Relaxed structures from a DFT study of the reaction O-H* + Cu(acac)2 → O-Cu(acac)* + Hacac (first ligand exchange) on α-cristobalite SiO2(101) with 4.9 single silanols per nm²

They can include metastable forms and reference structures, such as a clean host or a free molecule. Learned potentials proposed many of the starting structures, and made any amorphous part.

A slab (C5CuH22O66Si32, net moment 1 μB), relaxed in r2SCAN+rVV10 with the first 40 atoms held:
126
Lattice="12.8567 0 0 -2.0524 12.6918 0 0 0 27.5" pbc="T T F"
H 7.08 2.814 6
H 3.353 5.987 6
H -0.375 9.16 6
H 8.755 12.333 6
H 1.73 0.184 6.474
H 10.859 3.357 6.474
H 7.132 6.53 6.474
H 3.405 9.703 6.474
O 5.86 1.102 7.332
O 2.133 4.275 7.332
O 11.262 7.448 7.332
O 7.535 10.621 7.332
Si 6.589 2.542 7.355
Si 2.862 5.715 7.355
Si -0.866 8.888 7.355
Si 8.264 12.061 7.355
Si 2.254 0.294 7.843
O 9.266 0.518 7.774
Si 11.383 3.467 7.843
O 5.539 3.691 7.774
Si 7.656 6.64 7.843
O 1.812 6.864 7.774
Si 3.929 9.813 7.843
O 10.942 10.037 7.774
O 0 2.816 7.898
O 9.129 5.989 7.898
O 5.402 9.162 7.898
O 1.675 12.335 7.898
Si 5.232 0.017 8.345
O 2.383 1.84 8.29
Si 1.505 3.19 8.345
O 11.512 5.013 8.29
Si 10.634 6.363 8.345
O 7.785 8.186 8.29
Si 6.907 9.536 8.345
O 4.058 11.358 8.29
O 7.806 2.577 8.414
O 4.078 5.75 8.414
O 0.351 8.923 8.414
O 9.48 12.096 8.414
Si 1.645 8.064 8.85
Si 9.108 1.72 8.854
O 10.408 2.677 8.864
Si 5.378 4.895 8.853
O 6.681 5.849 8.864
O 2.955 9.013 8.865
Si 10.779 11.238 8.851
O -0.775 12.193 8.863
O 5.224 0.626 9.844
O 1.538 3.85 9.811
O 10.652 7.009 9.822
O 6.971 10.148 9.833
O 1.404 7.477 10.333
O 10.569 10.666 10.343
O 8.935 1.158 10.362
O 5.2 4.351 10.368
O 0.113 2.153 11.209
Si 0.865 3.586 11.246
O 9.196 5.357 11.245
Si 4.604 0.406 11.322
Si 9.991 6.771 11.268
O 5.455 8.55 11.272
Si 6.306 9.931 11.278
O 1.774 11.688 11.379
O -0.183 4.767 11.58
O 8.976 7.974 11.619
O 5.319 11.177 11.554
O 3.619 1.639 11.676
Si 9.43 1.377 11.891
Si 5.664 4.569 11.903
Si 1.905 7.669 11.858
Si 11.092 10.863 11.865
O 3.38 7.016 12.01
O -0.312 10.203 12.045
O 10.904 0.778 12.138
O 7.131 3.953 12.17
O -1.627 12.431 12.239
O 9.515 2.944 12.271
O 5.769 6.133 12.314
Si 4.885 7.485 12.341
O 2.053 9.217 12.264
O 5.817 0.443 12.404
Si 12.463 1.12 12.359
O 2.023 3.629 12.369
Si 8.685 4.321 12.384
O 11.155 6.767 12.39
O 7.435 9.918 12.432
Si 1.209 10.598 12.462
Si -0.394 5.884 12.736
Si 5.086 12.268 12.722
Si 3.343 2.792 12.782
O 0.89 6.862 12.832
Si 8.79 9.091 12.786
O 10.024 10.129 12.831
O 8.39 0.592 12.854
O 4.616 3.796 12.861
O -0.148 1.818 13.815
O 5.006 8.253 13.783
O 8.894 5.001 13.855
O 1.321 11.135 13.953
O -0.742 5.14 14.146
O 4.829 11.47 14.127
H 0.759 1.77 14.15
O 2.974 2.182 14.234
H -0.419 4.237 14.249
H 9.812 5.046 14.161
H 8.526 7.429 14.242
O 8.652 8.383 14.235
H 5.124 10.55 14.151
H 4.771 7.758 14.571
H 3.652 1.624 14.667
H 6.548 2.742 14.823
Cu 2.559 11.526 15.187
O 4.909 0.696 15.37
C 6.15 2.631 15.836
H 5.224 3.207 15.871
C 5.863 1.183 16.077
H 6.871 3.032 16.545
O 3.537 11.02 16.671
C 6.613 0.448 16.991
C 4.377 11.778 17.258
H 7.387 0.967 17.538
H 5.896 10.403 17.793
C 5.222 11.102 18.294
H 5.812 11.809 18.87
H 4.585 10.516 18.958
